Relaxed structures from a DFT study of Si substituting for Ti at the asymmetric 82° grain boundary (-1 3 -2)/(-1 0 1) in C54 TiSi2

They can include metastable forms and reference structures, such as a clean host or a free molecule. Learned potentials proposed many of the starting structures, and made any amorphous part.

A form of the boundary (Si128Ti40), relaxed in r2SCAN:
168
Lattice="8.2465 0 -0.0024 0.0123 9.7648 0.0001 1.9351 3.803 30.9545" pbc="T T T"
Si 5.524 6.389 0.493
Ti 8.262 6.399 0.523
Si 3.463 8.817 0.488
Ti 6.206 8.828 0.515
Si 2.743 6.418 0.566
Si 0.685 8.853 0.559
Si 3.469 2.077 1.518
Ti 6.197 2.095 1.543
Si 1.404 4.508 1.519
Ti 4.142 4.533 1.536
Si 0.67 2.103 1.58
Si 6.865 4.551 1.558
Si 7.596 9.949 2.534
Si 1.401 7.536 2.567
Ti 4.135 7.565 2.61
Ti 2.092 10.001 2.62
Si 4.839 9.998 2.593
Si 6.835 7.585 2.664
Ti 2.081 3.228 3.622
Si 7.538 3.28 3.573
Si 5.501 5.674 3.578
Si 4.827 3.275 3.656
Si 2.735 5.695 3.681
Ti 8.252 5.699 3.693
Si 3.618 1.298 4.533
Si 0.554 1.396 4.54
Ti 6.208 1.406 4.66
Si 2.727 8.68 4.684
Si 5.559 8.703 4.663
Ti 8.287 8.734 4.728
Si 3.651 4.304 5.548
Si 1.46 6.787 5.514
Si 6.79 6.893 5.625
Ti 6.195 4.483 5.725
Si 0.554 4.391 5.765
Ti 4.093 6.77 5.777
Si 2.17 2.512 6.119
Si 7.343 2.497 6.705
Si 1.36 9.924 6.763
Si 4.977 0.924 6.857
Si 3.469 8.952 7.003
Si 7.88 8.313 7.354
Si 2.224 5.573 7.455
Si 6.195 6.191 7.883
Si 5.97 3.811 8.263
Si 0.575 1.758 8.367
Si 4.016 7.036 8.474
Si 4.224 2.323 8.6
Si 2.212 3.437 8.567
Si 6.392 9.714 8.607
Si 1.011 7.174 8.886
Si 7.521 6.132 10.135
Si 4.867 8.597 10.142
Si 7.564 11.031 10.317
Si 6.931 3.655 10.376
Si 7.361 8.527 10.416
Si 4.288 5.961 10.709
Si 4.463 10.969 10.691
Si 1.694 3.663 10.842
Si 1.748 8.463 10.768
Ti 6.109 7.261 12.231
Si 3.289 2.477 12.349
Ti 8.158 4.831 12.34
Ti 6.155 2.341 12.377
Si 5.463 4.756 12.372
Si 2.787 4.93 12.42
Si 3.252 7.328 12.358
Ti 8.23 9.717 12.409
Si 2.753 9.855 12.37
Si 8.826 2.362 12.485
Si 8.841 7.232 12.495
Si 5.548 9.68 12.517
Si 1.269 3.715 14.431
Ti 4.065 3.718 14.411
Ti 2.006 6.16 14.448
Si 4.811 6.152 14.431
Si 1.27 8.593 14.447
Ti 4.047 8.598 14.395
Ti 2.01 11.044 14.428
Si 6.884 3.665 14.452
Si 7.433 6.093 14.458
Si 6.888 8.525 14.451
Si 4.791 11.034 14.453
Si 7.422 10.979 14.481
Si 5.394 2.534 16.503
Ti 8.175 2.524 16.527
Si 2.763 2.589 16.474
Si 3.297 5.044 16.504
Si 8.915 4.975 16.508
Si 5.375 7.417 16.524
Ti 8.18 7.408 16.507
Si 2.752 7.475 16.497
Ti 6.12 9.85 16.544
Si 3.301 9.903 16.503
Si 8.916 9.854 16.524
Ti 6.138 4.971 16.56
Si 4.637 3.888 18.438
Ti 1.955 3.851 18.546
Si 1.344 6.337 18.46
Si 7.398 8.639 18.535
Si 1.359 11.206 18.47
Si 7.432 3.714 18.585
Si 6.933 6.24 18.597
Ti 2.027 8.738 18.615
Si 4.722 8.813 18.583
Si 6.896 11.091 18.606
Ti 4.03 11.228 18.579
Ti 4.076 6.307 18.724
Si 8.491 9.905 20.113
Si 8.437 5.106 20.187
Si 5.898 7.607 20.246
Si 5.722 2.599 20.264
Si 2.824 5.041 20.539
Si 2.621 2.537 20.638
Si 3.254 9.913 20.579
Si 5.318 4.971 20.813
Si 2.664 7.436 20.82
Si 9.174 6.394 22.069
Si 3.793 3.854 22.348
Si 7.973 10.131 22.388
Si 5.961 11.246 22.355
Si 6.169 6.532 22.481
Si 9.61 11.811 22.588
Si 4.215 9.757 22.692
Si 3.99 7.377 23.072
Si 7.961 7.996 23.5
Si 2.305 5.255 23.601
Si 6.716 4.616 23.952
Si 5.208 12.645 24.099
Si 8.825 3.644 24.192
Si 2.842 11.071 24.25
Si 8.015 11.056 24.836
Ti 6.092 6.798 25.178
Ti 3.99 9.085 25.23
Si 9.631 9.177 25.19
Si 3.395 6.675 25.33
Si 8.725 6.781 25.441
Si 6.534 9.264 25.407
Ti 1.898 4.834 26.227
Si 4.626 4.866 26.292
Si 7.458 4.888 26.271
Ti 3.977 12.162 26.295
Si 9.631 12.173 26.415
Si 6.567 12.27 26.422
Ti 1.933 7.869 27.262
Si 7.45 7.873 27.274
Si 5.358 10.294 27.299
Ti 8.104 10.34 27.333
Si 4.684 7.895 27.377
Si 2.647 10.288 27.382
Ti 8.093 3.568 28.335
Si 3.35 5.983 28.291
Ti 6.05 6.003 28.345
Si 2.589 3.619 28.421
Si 5.347 3.571 28.362
Si 8.784 6.033 28.388
Si 3.32 9.017 29.397
Ti 6.043 9.035 29.419
Si 8.781 9.06 29.437
Ti 3.988 11.473 29.412
Si 6.716 11.491 29.438
Si 9.515 11.466 29.375
Ti 3.979 4.741 30.44
Si 9.5 4.715 30.396
Ti 1.923 7.17 30.432
Si 7.442 7.15 30.389
Si 6.722 4.751 30.468
Si 4.661 7.179 30.462
